Relaxed surfaces of Co2MnGe (Fm-3m)

Miller indices refer to the conventional cell with roughly a = 5.7 Å. A slab's termination, or an adsorbate's site, needn't be the most stable one. Unless it was free, the lattice is the bulk crystal's, which may come from another functional.

A (110) slab with O added as an adsorbate (Co16Ge8Mn8O, net moment 40.8 μB), relaxed in RPBE with the first 16 atoms held:
33
Lattice="4.0873 5.7803 0 -4.0873 5.7803 0 0 0 20.4109" pbc="T T F"
Mn 0 0 5.813
Ge 0 2.89 5.836
Mn 0 5.78 5.813
Ge 0 8.67 5.836
Co -2.044 4.27 5.994
Co 2.044 4.27 5.994
Co -2.044 7.291 5.994
Co 2.044 7.291 5.994
Co 0 1.45 7.93
Co 0 4.33 7.93
Ge -2.044 5.78 7.928
Ge 2.044 5.78 7.928
Co 0 7.231 7.93
Co 0 10.11 7.93
Mn -2.044 2.89 7.962
Mn 2.044 2.89 7.962
Ge 0 2.89 9.932
Co -2.024 4.325 9.997
Co 2.024 4.325 9.997
Mn 0 5.805 9.957
Co -2.063 7.235 9.997
Co 2.063 7.235 9.997
Ge 0 8.67 9.994
Mn 0 11.536 9.957
Co 0 7.217 11.938
Co 0 10.124 11.938
Co 0 1.295 11.977
Co 0 4.485 11.977
Ge -2.044 5.78 12.045
Ge 2.044 5.78 12.045
Mn -1.988 2.89 12.216
Mn 1.988 2.89 12.216
O 0 2.89 13.022

A (110) slab with O added as an adsorbate (Co16Ge8Mn8O, net moment 40 μB), relaxed in RPBE with the first 16 atoms held:
33
Lattice="4.0873 5.7803 0 -4.0873 5.7803 0 0 0 20.4109" pbc="T T F"
Mn 0 0 5.813
Ge 0 2.89 5.836
Mn 0 5.78 5.813
Ge 0 8.67 5.836
Co -2.044 4.27 5.994
Co 2.044 4.27 5.994
Co -2.044 7.291 5.994
Co 2.044 7.291 5.994
Co 0 1.45 7.93
Co 0 4.33 7.93
Ge -2.044 5.78 7.928
Ge 2.044 5.78 7.928
Co 0 7.231 7.93
Co 0 10.11 7.93
Mn -2.044 2.89 7.962
Mn 2.044 2.89 7.962
Ge 0.005 2.89 9.919
Mn 0.001 0.011 9.956
Co -2.047 4.333 10.003
Co 2.046 4.333 9.99
Mn 0.001 5.769 9.956
Co -2.041 7.228 9.99
Co 2.04 7.227 10.003
Ge 0.006 8.67 10.003
Co 0.005 7.123 11.937
Co 0.005 10.218 11.937
Co -0.027 1.47 11.954
Co -0.027 4.311 11.954
Ge 2.021 5.736 12.067
Ge -2.066 5.825 12.067
Mn -1.975 8.67 12.138
Mn 1.982 8.67 12.142
O -0.532 2.89 13.14
